Relaxed structures: I4/mmm WSi2(001) on Fm-3m LaSb(100)

2 cells of WSi2(001) on 1 of LaSb(100), with [1-10] along [011]; the film is strained by +2.1% and +2.1% in the plane and −0.6% along its normal. The learned potential PET-MAD placed the film on the substrate, for up to three pairs of terminations. DFT then relaxed up to 6 Å on each side of the interface, with the rest of the substrate held and the rest of the film rigid, and the same atoms of each slab alone.

The interface (4 La, 4 Sb, 12 Si and 6 W atoms), relaxed in r2SCAN+rVV10:
26
Lattice="4.6235 0 0 0 4.6235 0 0 0 35.84" pbc="T T F"
Sb 4.62 0.015 6.901
La 2.312 2.329 7.062
La 0.005 0.013 10.19
Sb 2.307 2.323 10.22
Sb 0 0.007 13.426
La 2.312 2.319 13.472
La 0.001 0 16.66
Sb 2.313 2.313 16.816
Si 2.315 0.009 18.848
Si 0.006 2.316 18.848
W 0.004 0.006 20.028
W 2.317 2.318 20.139
Si 2.316 0.007 21.36
Si 0.005 2.318 21.36
Si 0.004 0.006 22.661
Si 2.316 2.318 22.668
W 2.316 0.007 23.953
W 0.004 2.319 23.953
Si 0.005 0.005 25.224
Si 2.317 2.317 25.224
Si 2.317 0.004 26.517
Si 0.005 2.316 26.517
W 0.003 0.005 27.776
W 2.315 2.317 27.776
Si 2.317 0.004 28.999
Si 0.006 2.316 28.999

The strained slab of I4/mmm WSi2(001) alone (12 Si and 6 W atoms), relaxed in r2SCAN+rVV10:
18
Lattice="4.6235 0 0 0 4.6235 0 0 0 24" pbc="T T F"
Si 2.316 0.003 6.958
Si 0.004 2.315 6.958
W 0.004 0.003 8.159
W 2.316 2.315 8.159
Si 2.316 0.003 9.427
Si 0.004 2.315 9.427
Si 0.003 0.004 10.709
Si 2.315 2.316 10.709
W 2.315 0.004 12.001
W 0.003 2.316 12.001
Si 0.004 0.003 13.272
Si 2.316 2.314 13.272
Si 2.316 0.001 14.565
Si 0.004 2.313 14.565
W 0.002 0.003 15.824
W 2.314 2.314 15.824
Si 2.317 0.001 17.047
Si 0.005 2.313 17.047
